Relaxed point defects in Rb2Ni2C6O15 (R-3c)

Each is one defect in a periodic cell, named by the atoms that it adds and removes. Nearby atoms may have rearranged, and its site needn't be the most stable one. Unless it was free, the lattice is the bulk crystal's, which may come from another functional.

One O vacancy (C36Ni12O89Rb12), relaxed in r2SCAN+U:
149
Lattice="11.6574 6.7304 0 -23.3148 -26.9216 0 -15.5432 -8.9739 -13.1183" pbc="T T T"
Ni -23.453 -22.448 -13.102
Ni -19.442 -15.673 -13.104
Rb -27.242 -24.739 -12.851
Rb -11.587 -11.22 -12.754
Rb -31.22 -31.35 -12.655
O -19.02 -14.001 -11.954
O -14.297 -10.23 -12.025
O -28.747 -29.671 -11.949
O -26.742 -27.562 -11.887
O -22.229 -23.643 -11.912
O -25.07 -22.95 -11.947
O -18.2 -16.794 -11.912
O -22.994 -20.88 -11.84
O -9.363 -9.409 -11.816
O -29.733 -27.851 -11.12
O -20.874 -20.89 -11.136
O -19.254 -18.597 -11.133
C -14.582 -10.972 -11.065
C -29.291 -29.009 -11.042
C -22.481 -24.399 -10.951
C -25.565 -22.295 -11.006
C -22.099 -20.794 -10.982
C -18.513 -17.609 -11.021
O -14.226 -14.367 -11.007
O -17.003 -14.17 -11.015
C -18.207 -13.877 -11.014
O -15.458 -11.846 -11.016
O -24.748 -27.729 -10.897
C -25.956 -27.442 -10.927
O -23.32 -25.312 -10.91
C -9.885 -8.765 -10.885
O -10.29 -7.594 -10.903
O -13.742 -10.715 -9.964
O -29.372 -29.749 -9.857
O -21.656 -24.102 -9.86
O -25.731 -23.107 -9.879
Ni -19.401 -20.2 -9.929
O -7.172 -6.597 -9.887
O -26.613 -26.918 -9.807
O -17.899 -17.28 -9.806
Ni -15.553 -13.458 -9.814
Ni -23.333 -26.928 -9.705
O -22.65 -20.556 -9.704
O -9.975 -9.557 -9.722
O -20.877 -19.439 -8.761
C -13.688 -11.417 -8.761
C -30.105 -29.435 -8.707
C -21.554 -24.807 -8.65
O -19.294 -21.796 -8.705
C -22.038 -19.862 -8.677
O -18.08 -19.297 -8.708
C -17.74 -18.105 -8.691
C -14.712 -16.05 -8.682
C -6.56 -6.188 -8.698
C -26.039 -26.485 -8.61
O -15.456 -15.06 -8.592
O -14.195 -12.541 -8.628
C -10.681 -9.273 -8.557
O -5.335 -6.009 -8.619
O -24.817 -26.292 -8.505
O -22.027 -25.946 -8.525
O -11.47 -8.322 -8.48
O -13.072 -10.763 -7.887
O -29.789 -30.179 -7.756
O -20.967 -24.126 -7.788
O -14.417 -16.861 -7.781
O -7.402 -6.048 -7.788
O -26.904 -26.348 -7.72
O -17.239 -17.473 -7.735
O -11.156 -13.02 -7.694
O -10.385 -10.075 -7.638
Rb -23.396 -22.524 -7.068
Rb -7.723 -8.903 -6.952
Rb -3.686 -2.264 -6.781
Ni -31.028 -31.349 -6.557
Ni -11.585 -11.371 -6.632
Ni -15.626 -17.975 -6.529
Rb -19.461 -20.154 -6.271
Rb -3.913 -6.746 -6.172
Rb -23.296 -26.841 -6.037
O -12.933 -12.197 -5.387
O -6.111 -4.964 -5.351
O -19.72 -23.011 -5.32
O -16.888 -19.056 -5.304
O -14.052 -18.472 -5.282
O -15.908 -16.307 -5.329
O 2.709 1.174 -5.342
O -10.171 -11.706 -5.244
O -21.847 -22.962 -4.65
O -12.964 -16.649 -4.602
O -11.941 -14.05 -4.647
C -20.622 -22.87 -4.471
C -12.678 -13.063 -4.514
O -9.032 -9.92 -4.549
O -6.311 -9.629 -4.487
O -7.896 -7.341 -4.512
O -5.085 -3.18 -4.495
O -15.77 -20.777 -4.428
C -16.581 -19.843 -4.382
C -13.465 -17.772 -4.434
C -9.604 -11.003 -4.377
C -5.091 -9.432 -4.416
C -5.569 -4.319 -4.427
C 2.987 0.357 -4.439
O -2.241 -2.586 -4.212
O -0.077 -2.032 -4.184
C -1.193 -2.121 -3.662
Ni -11.683 -15.635 -3.435
Ni -7.781 -8.951 -3.303
O -1.711 -6.072 -3.339
O 2.288 0.651 -3.27
O -20.09 -22.566 -3.215
Ni -15.581 -22.36 -3.19
O -17.284 -19.547 -3.211
O -13.41 -18.417 -3.191
O -4.482 -8.994 -3.235
O -5.537 -5.061 -3.245
O -9.669 -11.617 -3.127
O -10.266 -14.819 -2.254
O -11.65 -17.267 -2.243
C -9.091 -15.207 -2.157
O -13.067 -14.802 -2.216
C -1.802 -6.895 -2.2
C -1.402 -1.577 -2.2
O -17.09 -21.563 -2.1
C -17.435 -20.372 -2.089
C -12.542 -18.124 -2.132
C -8.793 -11.423 -2.052
O -7.882 -10.582 -2.103
C -5.122 -8.486 -2.097
O -6.334 -8.223 -2.096
C -4.827 -4.761 -2.076
O 2.552 -1.319 -2.095
C 2.169 -0.14 -2.125
O -4.025 -3.818 -2.016
O -14.254 -21.555 -1.858
O -0.39 -1.404 -1.481
O -8.34 -15.11 -1.163
O -2.304 -6.267 -1.248
O -5.138 -5.554 -1.161
O 1.663 0.515 -1.189
O -12.813 -18.811 -1.127
O -6.287 -13.004 -1.144
O -9.088 -12.177 -1.103
O -4.319 -8.364 -1.149
Rb -15.548 -18.009 -0.502
Rb -0.134 -4.372 -0.43
Rb -19.46 -24.646 -0.3
Ni -23.289 -26.901 -0.055
